Relaxed point defects in AgCd2InSe4 (I-42m)

Each is one defect in a periodic cell, named by the atoms that it adds and removes. Nearby atoms may have rearranged, and its site needn't be the most stable one. Unless it was free, the lattice is the bulk crystal's, which may come from another functional.

Cd in place of one Se atom (Ag6Cd13In6Se23, charge +4), relaxed in r2SCAN:
48
Lattice="3.074 -9.2219 -6.0251 3.074 9.2219 -6.0251 9.2219 -3.074 6.0251" pbc="T T T"
Cd 6.261 -3.135 -9.116
Se 4.663 -1.521 -7.717
Se 10.75 -1.644 -7.553
Se 4.668 4.646 -7.578
Se 7.678 -4.635 -7.517
In 6.156 -6.154 -6.077
Ag 3.177 -3.043 -6.134
Ag 9.288 -3.242 -6.025
Cd 5.985 3.055 -5.939
In 5.783 -0.706 -5.635
Se 13.772 -1.493 -4.655
Se 10.663 1.367 -4.671
Se 10.893 -4.644 -4.551
Se 4.802 -4.482 -4.611
Se 4.606 7.754 -4.598
Se 7.733 -7.501 -4.533
Se 7.788 -1.689 -4.499
Se 7.481 4.695 -4.51
Se 4.709 1.344 -4.445
Cd 2.757 -5.651 -3.679
Cd 6.622 -9.517 -3.451
Cd 12.263 -2.965 -3.063
Cd 9.358 -6.08 -2.974
Cd 9.218 -0.044 -2.966
Cd 6.261 -3.137 -2.846
Cd 2.77 -0.137 -2.838
Cd 6.219 2.974 -2.685
Se 10.787 -7.705 -1.487
Se 10.752 -1.579 -1.465
Se 4.66 -1.456 -1.544
Se 1.499 1.651 -1.503
Se 10.855 4.495 -1.465
Se 7.768 -4.667 -1.404
Se 7.798 1.453 -1.366
In 9.186 -9.243 -0.182
In 3.056 -2.849 -0.12
In 9.253 -3.082 0.017
Ag 12.263 -0.102 0.033
In 9.309 3.035 0.036
Ag 6.09 0.036 0.1
Ag 6.314 -5.818 0.4
Se 10.766 -4.69 1.428
Se 7.695 -1.581 1.448
Se 10.832 1.517 1.471
Cd 8.983 -6.138 2.733
Cd 9.189 0.045 2.915
Cd 6.38 -3.055 3.148
Ag 9.219 -3.003 5.952

Cd in place of one Se atom (Ag6Cd13In6Se23, charge -2), loosely relaxed in r2SCAN:
48
Lattice="3.074 -9.2219 -6.0251 3.074 9.2219 -6.0251 9.2219 -3.074 6.0251" pbc="T T T"
Cd 6.075 -2.985 -9.039
Se 10.497 -1.213 -7.766
Se 4.973 4.302 -7.676
Se 7.707 -4.492 -7.556
Se 4.675 -1.432 -7.442
Cd 8.077 1.731 -7.152
In 12.143 0.016 -6.152
In 6.188 -6.013 -6.133
Ag 9.323 -2.87 -6.083
Ag 3.229 3.15 -6.064
In 6.123 5.975 -6.06
In 6.261 0.146 -5.858
Ag 9.49 3.281 -5.523
Se 7.755 -7.605 -4.789
Se 4.589 -4.582 -4.673
Se 13.66 -1.529 -4.673
Se 4.578 7.586 -4.698
Se 10.756 -4.57 -4.584
Se 7.623 -1.679 -4.401
Se 10.819 1.407 -4.361
Se 4.461 1.469 -4.382
Se 7.616 4.627 -4.385
Cd 5.735 -8.77 -3.49
Cd 3.543 -6.731 -3.444
Cd 9.184 -6.134 -3.091
Cd 12.317 -3.08 -2.975
Cd 6.045 2.995 -2.956
Cd 6.084 -3.226 -2.943
Cd 9.188 -0.158 -2.939
Cd 2.96 -0.067 -2.883
Cd 9.092 6.266 -2.889
Cd 12.444 2.861 -2.845
Se 10.713 4.538 -1.584
Se 10.685 -7.673 -1.531
Se 7.73 1.548 -1.483
Se 7.686 -4.702 -1.403
Se 4.558 -1.648 -1.446
Se 10.801 -1.568 -1.387
Se 1.497 1.626 -1.436
Ag 12.22 -6.033 -0.104
Ag 6.24 -0.13 -0.077
Ag 12.189 6.129 -0.052
In 9.234 -3.119 0.021
In 9.216 3.111 -0.007
Se 10.759 1.571 1.432
Se 7.697 -1.614 1.544
Se 10.677 -4.668 1.576
Cd 9.208 0.046 2.979

Cd in place of one Se atom (Ag6Cd13In6Se23, charge +3, atomic moments summing to 0.6 μB), relaxed in r2SCAN:
48
Lattice="3.074 -9.2219 -6.0251 3.074 9.2219 -6.0251 9.2219 -3.074 6.0251" pbc="T T T"
Cd 6.152 -3.092 -9.032
Se 10.767 -1.651 -7.551
Se 7.657 -4.585 -7.47
Se 4.673 -1.478 -7.529
Se 4.666 4.537 -7.502
Cd 6.424 2.721 -6.279
In 6.142 -6.155 -6.083
Ag 3.108 -3.064 -6.08
Ag 9.23 -3.134 -5.966
In 6.114 -0.119 -5.91
Ag 3.082 2.994 -5.919
Se 7.727 -7.531 -4.556
Se 4.749 -4.527 -4.601
Se 13.759 -1.55 -4.633
Se 10.728 1.396 -4.63
Se 4.589 7.702 -4.57
Se 10.841 -4.616 -4.538
Se 7.723 -1.54 -4.524
Se 7.488 4.61 -4.534
Se 4.591 1.466 -4.382
Cd 2.784 -5.769 -3.581
Cd 6.608 -9.54 -3.453
Cd 12.178 3.026 -3.16
Cd 9.312 -6.086 -2.973
Cd 12.282 -3.049 -2.978
Cd 9.239 -0.041 -2.957
Cd 6.193 -3.033 -2.948
Cd 2.907 -0.106 -2.928
Cd 6.102 3.004 -2.774
Se 10.771 -7.713 -1.502
Se 7.717 -4.594 -1.476
Se 4.611 -1.508 -1.47
Se 1.518 1.588 -1.498
Se 10.814 4.481 -1.462
Se 10.767 -1.561 -1.434
Se 7.755 1.512 -1.433
In 9.2 -9.256 -0.152
In 3.026 -2.96 -0.069
In 9.235 -3.079 0.007
In 9.238 3.039 0.044
Ag 6.141 0.036 0.056
Ag 6.32 -5.891 0.29
Se 10.732 -4.668 1.451
Se 7.679 -1.596 1.464
Se 10.777 1.543 1.492
Cd 9.199 0 2.945
Cd 6.303 -3.147 3.07
Ag 9.212 -3.045 5.952

Cd in place of one Se atom (Ag6Cd13In6Se23, charge -1, atomic moments summing to 0.5 μB), relaxed in r2SCAN:
48
Lattice="3.074 -9.2219 -6.0251 3.074 9.2219 -6.0251 9.2219 -3.074 6.0251" pbc="T T T"
Cd 6.085 -2.978 -9.035
Se 10.532 -1.228 -7.747
Se 4.922 4.327 -7.684
Se 7.721 -4.493 -7.571
Se 4.692 -1.42 -7.429
Cd 7.979 1.692 -7.119
In 6.204 -6.012 -6.149
Ag 9.318 -2.892 -6.098
Ag 3.203 3.147 -6.07
In 6.095 5.997 -6.079
In 6.23 0.108 -5.783
Se 7.76 -7.593 -4.78
Se 4.608 -4.578 -4.682
Se 4.593 7.604 -4.674
Se 10.773 -4.565 -4.587
Se 13.68 -1.536 -4.64
Se 7.633 -1.697 -4.399
Se 10.797 1.381 -4.414
Se 4.444 1.476 -4.378
Se 7.602 4.614 -4.444
Cd 5.779 -8.768 -3.457
Cd 3.551 -6.685 -3.442
Cd 9.209 -6.135 -3.096
Cd 12.308 -3.091 -2.955
Cd 6.06 2.993 -2.969
Cd 6.067 -3.209 -2.938
Cd 9.175 -0.159 -2.934
Cd 2.946 -0.064 -2.879
Cd 12.4 2.867 -2.887
Cd 9.082 6.235 -2.919
Se 10.713 4.545 -1.583
Se 10.703 -7.675 -1.527
Se 7.731 1.551 -1.484
Se 7.714 -4.671 -1.431
Se 4.549 -1.635 -1.443
Se 10.775 -1.585 -1.374
Se 1.496 1.626 -1.426
In 9.118 -9.223 -0.126
Ag 12.238 -6.04 -0.099
Ag 6.232 -0.118 -0.077
In 9.222 3.105 -0.007
Ag 12.197 6.126 -0.039
In 9.225 -3.117 0.052
Ag 6.452 -5.916 0.468
Se 10.764 1.578 1.443
Se 7.69 -1.608 1.538
Se 10.68 -4.671 1.563
Cd 9.222 0.037 2.978

Cd in place of one Ag atom (Ag5Cd13In6Se24, charge +1), relaxed in r2SCAN:
48
Lattice="3.074 -9.2219 -6.0251 3.074 9.2219 -6.0251 9.2219 -3.074 6.0251" pbc="T T T"
Cd 6.116 -3.091 -9.011
Se 7.652 -4.646 -7.511
Se 4.636 -1.512 -7.499
Se 10.766 -1.529 -7.509
Se 7.661 1.511 -7.489
Se 4.626 4.615 -7.505
In 6.161 -6.134 -5.988
Ag 9.196 -3.079 -6.035
In 6.144 -0.001 -6.006
Ag 3.074 3.053 -6.028
Ag 9.221 3.075 -6.023
Se 7.675 -7.673 -4.55
Se 10.769 -4.628 -4.554
Se 4.625 -4.625 -4.543
Se 7.664 -1.518 -4.543
Se 13.803 -1.518 -4.536
Se 4.627 1.515 -4.533
Se 10.785 1.504 -4.545
Se 7.655 4.635 -4.54
Se 4.637 7.655 -4.537
Cd 6.162 -9.187 -2.992
Cd 3.107 -6.139 -2.992
Cd 9.214 -6.139 -3.009
Cd 6.157 -3.073 -3.011
Cd 12.269 -3.111 -2.986
Cd 3.088 -0.037 -3.038
Cd 9.224 -0.012 -3.016
Cd 6.147 3.067 -3.011
Se 10.739 -7.701 -1.48
Se 7.699 -4.595 -1.477
Se 4.598 -1.553 -1.477
Se 10.743 -1.56 -1.484
Se 1.561 1.559 -1.49
Se 7.727 1.568 -1.492
Se 10.735 4.58 -1.494
In 9.2 -9.209 -0.035
Ag 12.297 -6.143 -0.011
In 3.096 -3.096 -0.037
In 9.221 -3.076 -0.015
Ag 6.168 0.009 -0.022
In 9.205 3.054 0.034
Se 10.732 -4.591 1.47
Se 7.709 -1.56 1.469
Se 10.748 1.546 1.48
Cd 9.254 -6.175 2.984
Cd 6.131 -3.044 2.982
Cd 9.189 0.017 2.991
Cd 9.22 -3.077 6.02

Cd in place of one In atom (Ag6Cd13In5Se24, charge -1), relaxed in r2SCAN:
48
Lattice="3.074 -9.2219 -6.0251 3.074 9.2219 -6.0251 9.2219 -3.074 6.0251" pbc="T T T"
Cd 6.115 -3.063 -9.03
Se 7.658 -4.625 -7.509
Se 4.612 -1.544 -7.532
Se 10.774 -1.515 -7.523
Se 7.69 1.536 -7.53
Se 4.642 4.628 -7.516
In 6.142 -6.125 -6.025
Ag 9.203 -3.06 -6.023
Ag 15.356 -3.083 -6.003
Cd 6.152 -0.006 -6.021
In 12.279 -0.009 -6.024
Ag 3.105 3.066 -6.014
Ag 9.21 3.061 -6.035
In 6.149 6.136 -6.02
Se 7.673 -7.661 -4.573
Se 10.774 -4.638 -4.562
Se 4.628 -4.613 -4.549
Se 7.69 -1.546 -4.512
Se 13.796 -1.506 -4.536
Se 4.607 1.527 -4.512
Se 10.777 1.505 -4.532
Se 7.657 4.621 -4.529
Se 4.642 7.65 -4.538
Cd 6.132 -9.182 -3.013
Cd 3.115 -6.166 -3.008
Cd 9.213 -6.142 -3.023
Cd 6.181 -3.067 -3.02
Cd 12.314 -3.118 -3.005
Cd 9.224 -0.057 -3.017
Cd 3.082 0.035 -3.01
Cd 6.109 3.045 -3.014
Cd 12.298 3.065 -3.013
Cd 9.216 6.145 -3.017
Se 10.716 -7.718 -1.488
Se 7.717 -4.597 -1.461
Se 4.58 -1.575 -1.484
Se 10.768 -1.571 -1.47
Se 1.539 1.562 -1.456
Se 7.726 1.555 -1.499
Se 10.734 4.583 -1.479
Ag 12.287 -6.137 -0.036
In 9.243 -3.075 -0.002
Ag 6.157 -0.006 -0.036
In 9.214 3.062 0.003
Se 10.74 -4.59 1.498
Se 7.712 -1.565 1.478
Se 10.735 1.547 1.467
Cd 9.225 0.004 3.013

In in place of one Se atom (Ag6Cd12In7Se23, charge +3), relaxed in r2SCAN:
48
Lattice="3.074 -9.2219 -6.0251 3.074 9.2219 -6.0251 9.2219 -3.074 6.0251" pbc="T T T"
Cd 6.194 -3.154 -9.069
Se 7.692 -4.682 -7.554
Se 4.608 -1.578 -7.591
Se 10.728 -1.62 -7.479
Se 4.544 4.564 -7.493
In 6.133 -6.15 -6.144
In 12.232 -0.038 -6.083
In 6.118 6.076 -6.105
Ag 9.165 -3.191 -6.016
Ag 3.12 -3.068 -5.966
In 5.711 -0.403 -5.653
Se 10.815 -4.606 -4.561
Se 13.755 -1.572 -4.605
Se 7.701 -1.529 -4.564
Se 7.595 4.591 -4.555
Se 4.587 7.605 -4.636
Se 4.782 -4.616 -4.463
Se 10.737 1.428 -4.535
Se 4.54 1.523 -4.519
Se 7.625 -7.5 -4.418
Cd 6.58 -9.706 -3.481
Cd 2.65 -5.756 -3.461
Cd 12.238 -3.033 -2.982
Cd 6.185 2.972 -2.995
Cd 12.232 3.047 -3.02
Cd 9.213 6.047 -2.987
Cd 9.454 -6.116 -2.94
Cd 6.222 -2.933 -2.87
Cd 2.981 0.002 -2.943
Cd 9.137 0.036 -2.928
In 5.578 -6.725 -2.26
Se 7.805 -4.556 -1.511
Se 10.677 -1.564 -1.478
Se 10.713 4.523 -1.47
Se 10.78 -7.74 -1.385
Se 4.56 -1.515 -1.419
Se 1.483 1.549 -1.439
Se 7.629 1.508 -1.372
Ag 12.174 -0.033 0.01
In 9.212 3.033 0.025
Ag 12.236 6.105 -0.047
In 9.254 -3.029 0.109
Ag 6.059 0.006 0.149
Ag 6.454 -5.862 0.3
Se 10.735 -4.632 1.521
Se 7.647 -1.586 1.541
Se 10.713 1.532 1.511
Cd 9.187 -0.009 3.015

In in place of one Se atom (Ag6Cd12In7Se23, charge -1, atomic moments summing to 1.1 μB), relaxed in r2SCAN:
48
Lattice="3.074 -9.2219 -6.0251 3.074 9.2219 -6.0251 9.2219 -3.074 6.0251" pbc="T T T"
Cd 6.087 -2.958 -8.981
Se 10.729 -1.537 -7.559
Se 7.639 -4.559 -7.514
In 7.895 1.755 -7.513
Se 4.574 4.601 -7.5
Se 4.624 -1.437 -7.421
In 6.128 -6.09 -6.058
In 12.245 -0.047 -6.07
Ag 15.328 -3.09 -5.955
Ag 9.171 -2.999 -5.985
In 6.242 0.181 -5.955
In 6.063 6.105 -5.997
Ag 3.081 3.082 -5.919
Se 7.793 -7.605 -4.752
Se 4.608 -4.502 -4.679
Se 10.779 -4.567 -4.535
Se 13.783 -1.47 -4.538
Se 10.751 1.416 -4.495
Se 7.577 4.595 -4.487
Se 4.648 7.686 -4.513
Se 7.583 -1.586 -4.435
Se 4.485 1.456 -4.394
Cd 6.276 -9.098 -3.155
Cd 9.202 -6.125 -3.064
Cd 3.098 -6.022 -3.12
Cd 6.093 -3.143 -2.955
Cd 12.333 -3.058 -2.967
Cd 9.167 -0.108 -2.972
Cd 6.028 3.023 -2.965
Cd 12.222 3.027 -2.986
Cd 9.184 6.108 -3.001
Cd 2.956 -0.043 -2.896
Se 10.664 -7.707 -1.506
Se 7.728 1.58 -1.497
Se 10.72 4.591 -1.455
Se 7.728 -4.608 -1.448
Se 4.528 -1.623 -1.44
Se 10.768 -1.541 -1.423
Se 1.471 1.591 -1.42
Ag 12.184 -6.058 -0.112
Ag 6.23 -0.103 -0.109
In 9.243 -3.07 0.011
In 9.188 3.096 0.03
Ag 6.317 -5.99 0.263
Se 10.67 -4.626 1.535
Se 7.695 -1.594 1.508
Se 10.72 1.611 1.521
Cd 9.196 0.026 3.01

In in place of one Se atom (Ag6Cd12In7Se23, charge -3), relaxed in r2SCAN:
48
Lattice="3.074 -9.2219 -6.0251 3.074 9.2219 -6.0251 9.2219 -3.074 6.0251" pbc="T T T"
Ag 6.119 -0.034 -11.892
Cd 6.108 -2.926 -8.969
In 7.863 1.816 -7.61
Se 7.611 -4.598 -7.507
Se 10.822 -1.687 -7.517
Se 4.645 -1.4 -7.407
Se 4.448 4.726 -7.45
In 6.094 -6.125 -6.028
Ag 9.143 -3.038 -5.97
In 12.253 -0.11 -6.036
In 6.341 0.226 -5.975
Ag 3.101 3.062 -5.891
In 6.013 6.131 -5.938
Se 7.777 -7.65 -4.762
Se 4.537 -4.476 -4.772
Se 10.807 -4.564 -4.51
Se 13.875 -1.402 -4.484
Se 10.735 1.429 -4.515
Se 7.594 4.549 -4.526
Se 7.587 -1.599 -4.408
Se 4.51 1.434 -4.381
Se 4.701 7.756 -4.406
Cd 9.182 -6.144 -3.112
Cd 9.219 6.055 -3.068
Cd 6.024 -3.185 -3.021
Cd 12.405 -3.013 -2.997
Cd 9.183 -0.085 -2.987
Cd 6.048 3.033 -2.968
Cd 12.167 3.076 -3.019
Cd 6.355 -9.096 -2.891
Cd 3.095 -5.89 -2.934
Cd 2.948 -0.066 -2.921
Se 10.615 -7.745 -1.55
Se 7.687 -4.631 -1.502
Se 4.504 -1.658 -1.463
Se 10.801 -1.519 -1.46
Se 7.743 1.582 -1.482
Se 1.456 1.554 -1.433
Se 10.732 4.622 -1.419
Ag 12.117 -6.038 -0.239
In 9.24 -3.072 -0.071
Ag 6.191 -0.121 -0.145
In 9.21 3.1 0.043
Ag 6.318 -6.03 0.196
Se 10.653 -4.628 1.488
Se 7.701 -1.599 1.462
Se 10.733 1.613 1.548
Cd 9.19 0.007 3.004

In in place of one Se atom (Ag6Cd12In7Se23, charge +2, atomic moments summing to 0.6 μB), relaxed in r2SCAN:
48
Lattice="3.074 -9.2219 -6.0251 3.074 9.2219 -6.0251 9.2219 -3.074 6.0251" pbc="T T T"
Cd 6.112 -3.058 -9.025
Se 7.647 -4.617 -7.547
Se 10.679 -1.557 -7.526
Se 4.637 -1.489 -7.494
Se 4.517 4.587 -7.524
In 8.661 1.231 -6.985
In 6.119 -6.143 -6.129
Ag 3.107 -3.074 -6.014
Ag 9.142 -3.132 -5.99
In 6.119 0.004 -5.963
Se 7.754 -7.527 -4.638
Se 4.721 -4.603 -4.556
Se 10.788 -4.597 -4.56
Se 13.755 -1.552 -4.6
Se 10.699 1.389 -4.57
Se 4.591 7.646 -4.606
Se 7.631 -1.582 -4.502
Se 4.565 1.496 -4.522
Se 7.529 4.602 -4.546
Cd 6.526 -9.467 -3.515
Cd 2.701 -5.731 -3.471
Cd 9.181 6.088 -3.052
Cd 9.308 -6.111 -3
Cd 12.269 -3.086 -2.973
Cd 3.014 -0.029 -3.015
Cd 6.074 2.991 -2.972
Cd 12.208 3.115 -3.017
Cd 6.118 -3.045 -2.917
Cd 9.13 -0.099 -2.926
Se 10.75 -7.699 -1.467
Se 7.772 -4.548 -1.505
Se 10.749 -1.554 -1.453
Se 4.547 -1.54 -1.452
Se 7.687 1.546 -1.471
Se 1.515 1.554 -1.506
Se 10.674 4.59 -1.479
In 9.213 -9.262 -0.108
In 3.009 -3.106 -0.094
In 9.249 -3.039 0.04
Ag 6.152 -0.019 0.002
In 9.187 3.056 0.015
Ag 12.231 -0.021 0.075
Ag 6.489 -5.703 0.38
Se 10.708 -4.639 1.479
Se 7.668 -1.578 1.501
Se 10.718 1.58 1.492
Cd 9.202 0.008 2.985
Ag 9.196 -3.074 5.961

In in place of one Se atom (Ag6Cd12In7Se23, charge -2, atomic moments summing to 0.5 μB), loosely relaxed in r2SCAN:
48
Lattice="3.074 -9.2219 -6.0251 3.074 9.2219 -6.0251 9.2219 -3.074 6.0251" pbc="T T T"
Cd 6.082 -2.924 -8.977
Se 10.727 -1.578 -7.602
Se 7.628 -4.545 -7.52
In 7.938 1.74 -7.532
Se 4.621 4.585 -7.492
Se 4.638 -1.396 -7.412
In 6.101 -6.062 -6.06
In 12.183 -0.049 -6.093
Ag 15.32 -3.076 -5.964
Ag 9.165 -2.974 -5.985
In 6.061 6.1 -5.98
In 6.296 0.22 -5.941
Ag 3.09 3.113 -5.92
Ag 9.367 3.146 -5.738
Se 7.791 -7.582 -4.784
Se 4.549 -4.507 -4.702
Se 13.742 -1.468 -4.594
Se 10.765 -4.557 -4.524
Se 7.603 4.591 -4.485
Se 4.648 7.713 -4.515
Se 7.572 -1.603 -4.393
Se 10.791 1.427 -4.43
Se 4.494 1.473 -4.389
Cd 6.305 -9.084 -3.155
Cd 3.142 -6.189 -3.096
Cd 9.176 -6.114 -3.06
Cd 6.061 -3.198 -2.969
Cd 12.345 -3.033 -2.978
Cd 9.179 -0.103 -2.973
Cd 6.037 3.046 -2.962
Cd 9.217 6.1 -3.005
Cd 2.968 -0.046 -2.908
Cd 12.281 3.018 -2.93
Se 10.64 -7.701 -1.514
Se 7.726 1.583 -1.491
Se 7.682 -4.646 -1.419
Se 4.528 -1.634 -1.445
Se 10.78 -1.531 -1.417
Se 1.475 1.593 -1.436
Se 10.723 4.581 -1.445
Ag 12.165 -6.028 -0.148
Ag 6.22 -0.111 -0.118
In 9.232 -3.076 -0.015
In 9.177 3.107 0.04
Se 10.664 -4.617 1.534
Se 7.7 -1.585 1.501
Se 10.717 1.626 1.531
Cd 9.185 0.039 3.017

In in place of one Ag atom (Ag5Cd12In7Se24, charge +2), loosely relaxed in r2SCAN:
48
Lattice="3.074 -9.2219 -6.0251 3.074 9.2219 -6.0251 9.2219 -3.074 6.0251" pbc="T T T"
Cd 6.073 -3.105 -8.985
Se 7.629 -4.659 -7.517
Se 4.634 -1.504 -7.489
Se 10.743 -1.538 -7.513
Se 7.66 1.513 -7.465
Se 4.623 4.602 -7.503
Ag 9.165 -3.087 -6.043
In 6.139 -0.002 -5.984
Ag 3.081 3.035 -6.03
Ag 9.221 3.08 -6.004
In 6.167 -6.12 -5.947
Se 7.685 -7.685 -4.558
Se 10.758 -4.621 -4.567
Se 13.833 -1.553 -4.568
Se 4.593 7.687 -4.561
Se 4.611 -4.615 -4.54
Se 7.662 -1.524 -4.539
Se 4.62 1.519 -4.517
Se 10.8 1.498 -4.539
Se 7.646 4.651 -4.527
Cd 3.108 -0.068 -3.051
Cd 6.165 -9.148 -2.975
Cd 3.139 -6.136 -2.972
Cd 9.208 -6.132 -3.011
Cd 6.162 -3.075 -3.004
Cd 12.25 -3.145 -2.974
Cd 9.231 -0.027 -3.023
Cd 6.146 3.066 -3.004
Se 10.745 -7.695 -1.485
Se 7.693 -4.604 -1.473
Se 10.758 -1.559 -1.493
Se 4.612 -1.541 -1.465
Se 1.528 1.523 -1.46
Se 7.759 1.588 -1.508
Se 10.769 4.613 -1.471
In 9.181 -9.194 -0.076
In 3.11 -3.105 -0.067
Ag 12.294 -6.133 -0.014
In 9.228 -3.08 -0.037
Ag 6.202 0.032 -0.043
In 12.29 6.144 -0.008
In 9.2 3.041 0.071
Se 7.718 -1.559 1.446
Se 10.735 -4.585 1.463
Se 10.758 1.526 1.482
Cd 9.294 -6.187 2.961
Cd 6.124 -3 2.957
Cd 9.157 0.022 2.974

In in place of one Cd atom (Ag6Cd11In7Se24, charge +1), relaxed in r2SCAN:
48
Lattice="3.074 -9.2219 -6.0251 3.074 9.2219 -6.0251 9.2219 -3.074 6.0251" pbc="T T T"
Cd 6.15 -3.094 -9.042
Se 7.651 -4.634 -7.483
Se 4.639 -1.537 -7.502
Se 10.789 -1.516 -7.492
Se 7.633 1.53 -7.539
Se 4.665 4.606 -7.538
In 6.156 -6.191 -6.04
Ag 9.228 -3.083 -6.03
In 6.105 -0.01 -6.001
Se 7.656 -1.518 -4.563
Se 10.76 1.51 -4.551
Se 4.634 7.642 -4.553
Se 7.672 -7.661 -4.533
Se 4.604 -4.664 -4.517
Se 10.8 -4.624 -4.549
Se 13.835 -1.489 -4.513
Se 4.628 1.531 -4.536
Se 7.672 4.62 -4.533
Cd 6.173 -9.251 -3.045
In 3.075 -6.15 -3.014
Cd 9.238 -6.131 -3.017
Cd 6.162 -3.054 -2.988
Cd 12.283 -3.098 -2.973
Cd 3.06 0.008 -3.018
Cd 9.201 -0.006 -3.008
Cd 6.146 3.079 -2.99
Se 10.752 -7.705 -1.492
Se 7.709 -4.591 -1.488
Se 10.731 -1.557 -1.487
Se 4.586 -1.548 -1.487
Se 1.541 1.557 -1.486
Se 7.707 1.56 -1.477
Se 10.756 4.588 -1.468
In 9.215 -9.182 -0.02
Ag 6.149 -6.137 -0.016
Ag 12.274 -6.142 -0.003
In 3.12 -3.069 0.016
In 9.215 -3.069 0.001
Ag 0.013 0.001 0
Ag 6.149 0.004 -0.006
Ag 12.293 -0.016 -0.015
In 9.229 3.069 -0.001
Se 10.735 -4.588 1.479
Se 7.7 -1.559 1.476
Se 10.754 1.551 1.464
Cd 9.197 -6.134 2.979
Cd 6.166 -3.078 3.018
Cd 9.226 0.002 2.987

One Ag vacancy (Ag11Cd24In12Se48, charge -1), relaxed in r2SCAN:
95
Lattice="-9.2219 -9.2219 -6.0251 9.2219 -9.2219 -6.0251 6.1479 -6.1479 12.0502" pbc="T T T"
Se -1.456 -16.981 -10.711
Cd -0.052 -15.43 -9.112
Se 1.515 -16.93 -7.533
Se -1.502 -13.825 -7.529
Se 4.644 -13.801 -7.493
In 0.007 -18.445 -6.054
In 6.192 -12.257 -6.062
Ag -3.072 -15.368 -6.034
Ag 3.069 -15.385 -6.045
In -6.187 -12.255 -5.985
In 0.002 -12.308 -6.038
Ag 3.094 -9.224 -6.021
Se -7.757 -10.684 -4.681
Se -1.506 -16.931 -4.552
Se -4.638 -13.804 -4.553
Se -1.513 -10.788 -4.552
Se 1.514 -19.953 -4.55
Se 4.635 -16.928 -4.541
Se 1.521 -13.815 -4.547
Se 7.662 -13.798 -4.538
Se 4.654 -10.784 -4.54
Se -4.646 -7.659 -4.539
Se 1.522 -7.661 -4.542
Cd 9.283 -12.236 -3.083
Cd -6.205 -9.279 -3.082
Cd 6.218 -9.165 -3.086
Cd 3.085 -18.456 -3.004
Cd 0.004 -15.371 -3.01
Cd 6.162 -15.362 -3.013
Cd -3.078 -12.3 -3.01
Cd 3.092 -12.29 -3.025
Cd -0.001 -9.222 -3.015
Cd -3.089 -6.147 -3.017
Cd 3.077 -6.128 -3.004
Se 4.588 -20.015 -1.478
Se 1.563 -16.885 -1.475
Se 7.716 -16.884 -1.472
Se -1.561 -13.861 -1.472
Se 4.583 -13.861 -1.472
Se -4.606 -10.734 -1.495
Se 1.563 -10.741 -1.481
Se 7.715 -10.735 -1.508
Se -1.565 -7.712 -1.478
Se 4.609 -7.716 -1.506
Se 1.563 -4.577 -1.477
In 3.117 -21.557 0.043
Ag 6.15 -18.457 0.004
Ag -0.004 -18.433 0.021
In 3.067 -15.369 0.019
In 9.242 -15.366 0.004
Ag -0.002 -12.291 0.011
Ag 6.166 -12.285 -0.022
In -3.084 -9.234 -0.002
In 3.09 -9.217 -0.015
Ag -0.005 -6.136 -0.001
Se 1.573 -20.01 1.474
Se 7.714 -20.015 1.484
Se -1.557 -16.884 1.51
Se 4.593 -16.885 1.488
Se 10.755 -16.869 1.504
Se 1.544 -13.861 1.504
Se 7.714 -13.848 1.478
Se -1.578 -10.748 1.498
Se 4.596 -10.738 1.477
Se 1.569 -7.709 1.474
Cd 9.228 -18.458 3.004
Cd 3.06 -18.44 3.024
Cd 6.156 -15.363 3.016
Cd 3.069 -12.289 3.015
Cd 9.241 -12.3 3.024
Cd 0.003 -9.226 3.008
Cd 6.156 -9.217 3.013
Cd 3.081 -6.141 3.018
Cd 12.361 -15.424 3.092
Cd -0.064 -15.311 3.089
Cd -3.022 -12.357 3.088
Se 1.5 -16.93 4.545
Se 7.671 -16.93 4.546
Se 10.798 -13.807 4.548
Se 7.668 -10.778 4.55
Se 1.51 -4.618 4.531
Se 4.639 -13.8 4.553
Se 1.505 -10.787 4.554
Se 4.638 -7.663 4.553
Se -1.614 -13.906 4.687
Ag 3.057 -15.364 6.024
In -0.04 -12.337 5.99
In 6.147 -12.281 6.044
Ag 3.07 -9.226 6.037
Ag 3.085 -3.087 6.038
In 6.149 -6.151 6.056
Se 4.644 -10.763 7.535
Se 4.636 -4.636 7.532
Cd 6.097 -9.157 9.119
Se 4.689 -7.608 10.715
